Relaxed surfaces of TcMo2W (Fm-3m)

Miller indices refer to the conventional cell with roughly a = 6.3 Å. A slab's termination, or an adsorbate's site, needn't be the most stable one. Unless it was free, the lattice is the bulk crystal's, which may come from another functional.

A (110) slab (14 Mo, 7 Tc and 7 W atoms), relaxed in r2SCAN:
28
Lattice="4.4324 0 0 0 6.2684 0 0 0 28.0372" pbc="T T F"
Mo 2.216 1.575 7.403
Mo 2.216 4.693 7.403
Tc 0 0 7.539
W 0 3.134 7.482
Tc 2.216 3.134 9.547
W 2.216 0 9.578
Mo 0 1.58 9.565
Mo 0 4.688 9.565
Tc 0 0 11.795
Mo 2.216 1.57 11.808
W 0 3.134 11.807
Mo 2.216 4.698 11.808
W 2.216 0 14.019
Mo 0 1.568 14.019
Tc 2.216 3.134 14.019
Mo 0 4.7 14.019
Tc 0 0 16.242
Mo 2.216 1.57 16.229
W 0 3.134 16.23
Mo 2.216 4.698 16.229
W 2.216 0 18.46
Mo 0 1.58 18.473
Tc 2.216 3.134 18.49
Mo 0 4.688 18.473
Tc 0 0 20.498
Mo 2.216 1.575 20.634
W 0 3.134 20.555
Mo 2.216 4.693 20.634

A (111) slab (8 Mo, 4 Tc and 4 W atoms), relaxed in r2SCAN with the first 6 atoms held:
16
Lattice="4.4324 0 0 -2.2162 3.8386 0 0 0 28.3114" pbc="T T F"
Mo 2.216 1.28 11.894
W 0 0 12.799
Mo 0 2.559 13.703
Tc 2.216 1.28 14.608
Mo 0 0 15.513
W 0 2.559 16.418
Tc 0 0 7.649
Mo 0 2.559 8.283
W 2.216 1.28 9.11
Mo 0 0 10.069
Tc 0 2.559 10.942
Mo 2.216 1.28 17.356
Tc 0 0 18.248
Mo 0 2.559 19.21
W 2.216 1.28 19.971
Mo 0 0 20.695

A (211) slab (16 Mo, 8 Tc and 8 W atoms), relaxed in r2SCAN:
32
Lattice="4.4324 0 0 0 10.8571 0 0 0 23.6967" pbc="T T F"
Mo 2.216 0.904 7.531
Mo 2.216 6.453 7.546
W 2.216 9.136 7.543
Tc 2.216 3.671 7.644
Tc 0 0.092 8.583
Mo 0 2.741 8.58
W 0 5.488 8.631
Mo 0 8.204 8.623
W 2.216 1.768 9.931
Mo 2.216 4.495 9.935
Tc 2.216 7.183 9.913
Mo 2.216 9.913 9.916
Tc 0 3.614 11.126
Mo 0 0.892 11.164
Mo 0 6.336 11.165
W 0 9.038 11.171
Mo 2.216 2.727 12.533
W 2.216 5.439 12.526
Mo 2.216 8.14 12.532
Tc 2.216 0.005 12.571
W 0 1.851 13.766
Mo 0 4.563 13.781
Tc 0 7.293 13.783
Mo 0 9.981 13.762
Mo 2.216 0.878 15.116
Tc 2.216 3.527 15.114
Mo 2.216 6.272 15.073
W 2.216 8.988 15.066
Tc 0 10.806 16.053
Mo 0 2.715 16.166
W 0 5.34 16.154
Mo 0 8.023 16.151

A (331) slab (32 Mo, 16 Tc and 16 W atoms), relaxed in r2SCAN:
64
Lattice="4.4324 0 0 0 19.3204 0 0 0 26.2445" pbc="T T F"
Tc 0 19.132 7.628
Mo 0 8.002 7.923
Mo 2.216 17.735 7.85
W 2.216 6.577 8.229
W 0 16.189 8.24
Mo 0 4.985 8.516
Mo 2.216 14.748 8.499
Tc 2.216 3.604 8.923
Tc 0 13.206 9.019
Mo 0 2.014 9.102
Mo 2.216 11.71 9.206
W 2.216 0.547 9.458
W 0 10.146 9.534
Mo 2.216 8.7 9.82
Mo 0 18.29 9.874
Tc 0 7.107 10.187
Tc 2.216 16.783 10.239
Mo 2.216 5.627 10.586
Mo 0 15.257 10.625
W 0 4.075 10.954
W 2.216 13.75 10.987
Mo 2.216 2.542 11.287
Mo 0 12.195 11.332
Tc 0 1.04 11.597
Tc 2.216 10.741 11.627
Mo 0 9.174 12.009
Mo 2.216 18.838 12.027
W 2.216 7.671 12.363
W 0 17.303 12.442
Mo 0 6.108 12.761
Mo 2.216 15.78 12.789
Tc 2.216 4.609 13.11
Tc 0 14.203 13.134
Mo 0 3.032 13.456
Mo 2.216 12.704 13.483
W 2.216 1.509 13.802
W 0 11.141 13.881
Mo 2.216 9.638 14.235
Mo 0 19.294 14.218
Tc 0 8.071 14.618
Tc 2.216 17.772 14.647
Mo 2.216 6.617 14.912
Mo 0 16.27 14.958
W 0 5.061 15.258
W 2.216 14.736 15.29
Mo 2.216 3.555 15.62
Mo 0 13.185 15.659
Tc 0 2.028 16.005
Tc 2.216 11.705 16.058
Mo 2.216 0.521 16.37
Mo 0 10.112 16.425
W 2.216 8.666 16.711
W 0 18.265 16.786
Mo 0 7.102 17.038
Mo 2.216 16.798 17.143
Tc 2.216 5.606 17.226
Tc 0 15.208 17.321
Mo 0 4.064 17.745
Mo 2.216 13.827 17.728
W 2.216 2.623 18.005
W 0 12.235 18.015
Mo 2.216 10.809 18.321
Mo 0 1.077 18.394
Tc 2.216 19 18.617

A (311) slab (28 Mo, 14 Tc and 14 W atoms), relaxed in r2SCAN:
56
Lattice="4.4324 0 0 0 14.7006 0 0 0 27.9699" pbc="T T F"
Tc 0 14.646 7.664
Mo 2.216 4.598 8.035
Mo 0 12.054 8.006
W 2.216 2.109 8.453
W 0 9.453 8.451
Mo 2.216 14.066 8.727
Mo 0 6.838 8.903
Tc 0 4.045 9.209
Tc 2.216 11.445 9.197
Mo 0 1.377 9.688
Mo 2.216 8.729 9.692
W 2.216 6.008 10.154
W 0 13.332 10.23
Mo 2.216 3.309 10.715
Mo 0 10.637 10.663
Tc 0 7.944 11.135
Tc 2.216 0.625 11.165
Mo 0 5.312 11.618
Mo 2.216 12.669 11.602
W 0 2.672 12.091
W 2.216 10.003 12.067
Mo 0 0.008 12.567
Mo 2.216 7.359 12.551
Tc 2.216 4.693 13.05
Tc 0 12.035 13.082
Mo 2.216 2.002 13.55
Mo 0 9.362 13.528
W 0 6.682 13.985
W 2.216 14.032 13.985
Mo 0 4.002 14.442
Mo 2.216 11.362 14.42
Tc 0 1.329 14.888
Tc 2.216 8.672 14.92
Mo 2.216 6.006 15.419
Mo 0 13.356 15.403
W 2.216 3.361 15.903
W 0 10.692 15.879
Mo 2.216 0.696 16.368
Mo 0 8.052 16.352
Tc 0 5.42 16.834
Tc 2.216 12.739 16.805
Mo 0 2.727 17.306
Mo 2.216 10.055 17.255
W 0 0.032 17.74
W 2.216 7.356 17.816
Mo 2.216 4.635 18.278
Mo 0 11.987 18.281
Tc 2.216 1.919 18.773
Tc 0 9.319 18.76
Mo 0 6.526 19.067
Mo 2.216 13.998 19.243
W 0 3.911 19.519
W 2.216 11.255 19.517
Mo 2.216 8.767 19.935
Mo 0 1.31 19.964
Tc 0 13.419 20.306

A (221) slab (20 Mo, 10 Tc and 10 W atoms), relaxed in r2SCAN:
40
Lattice="4.4324 0 0 0 13.2972 0 0 0 25.1873" pbc="T T F"
Mo 2.216 4.269 7.593
W 0 2.901 8.08
Tc 2.216 9.416 8.163
Mo 2.216 1.368 8.541
Mo 0 8.082 8.513
W 2.216 6.549 8.957
Tc 0 0.034 9.056
Mo 0 5.194 9.411
Mo 2.216 11.809 9.405
W 0 10.406 9.881
Tc 2.216 3.655 9.96
Mo 0 2.245 10.528
Mo 2.216 8.872 10.475
Tc 0 7.448 10.956
W 2.216 0.748 11.062
Mo 2.216 5.916 11.524
Mo 0 12.561 11.522
Tc 2.216 11.073 11.979
W 0 4.463 12.055
Mo 0 9.606 12.545
Mo 2.216 2.953 12.642
W 2.216 8.095 13.133
Tc 0 1.485 13.209
Mo 0 6.642 13.664
Mo 2.216 13.294 13.666
W 0 11.81 14.126
Tc 2.216 5.111 14.232
Mo 0 3.687 14.712
Mo 2.216 10.314 14.659
Tc 0 8.904 15.227
W 2.216 2.152 15.306
Mo 0 0.75 15.782
Mo 2.216 7.364 15.777
Tc 2.216 12.525 16.131
W 0 6.01 16.23
Mo 0 11.191 16.646
Mo 2.216 4.477 16.674
Tc 0 3.142 17.024
W 2.216 9.657 17.107
Mo 0 8.29 17.594

A (210) slab (32 Mo, 16 Tc and 16 W atoms), relaxed in r2SCAN:
64
Lattice="6.2684 0 0 0 14.0165 0 0 0 25.9532" pbc="T T F"
W 3.134 4.14 7.644
Tc 3.134 11.091 7.725
Mo 1.57 9.053 8.138
Mo 4.698 9.053 8.138
Mo 1.58 2.118 8.165
Mo 4.688 2.118 8.165
W 3.134 0.134 8.78
Tc 3.134 7.224 8.76
Tc 0 0.006 8.949
W 0 7.062 8.865
Mo 1.574 4.903 9.44
Mo 4.694 4.903 9.44
Mo 1.539 11.924 9.415
Mo 4.73 11.924 9.415
Tc 0 9.895 10.093
W 0 2.83 10.153
Tc 3.134 2.795 10.221
W 3.134 9.799 10.223
Mo 1.577 0.696 10.862
Mo 4.692 0.696 10.862
Mo 1.55 7.693 10.87
Mo 4.719 7.693 10.87
W 3.134 5.602 11.519
Tc 3.134 12.609 11.453
Tc 0 5.567 11.623
W 0 12.587 11.619
Mo 1.564 3.494 12.287
Mo 4.705 3.494 12.287
Mo 1.571 10.504 12.285
Mo 4.697 10.504 12.285
Tc 0 1.433 12.95
W 3.134 1.377 12.994
W 0 8.434 12.959
Tc 3.134 8.379 13.003
Mo 1.57 6.317 13.667
Mo 4.698 6.317 13.667
Mo 1.563 13.324 13.668
Mo 4.705 13.324 13.668
Tc 3.134 4.245 14.33
W 3.134 11.241 14.334
W 0 4.21 14.435
Tc 0 11.219 14.5
Mo 1.585 2.118 15.084
Mo 4.684 2.118 15.084
Mo 1.558 9.116 15.091
Mo 4.711 9.116 15.091
W 0 0.012 15.73
Tc 0 7.016 15.733
W 3.134 6.982 15.801
Tc 3.134 13.933 15.86
Mo 1.56 4.908 16.513
Mo 4.709 4.908 16.513
Mo 1.596 11.904 16.538
Mo 4.673 11.904 16.538
Tc 3.134 9.805 17.004
W 3.134 2.749 17.088
Tc 0 2.588 17.193
W 0 9.677 17.173
Mo 1.564 0.758 17.815
Mo 4.704 0.758 17.815
Mo 1.554 7.694 17.788
Mo 4.714 7.694 17.788
Tc 0 12.737 18.229
W 0 5.672 18.31
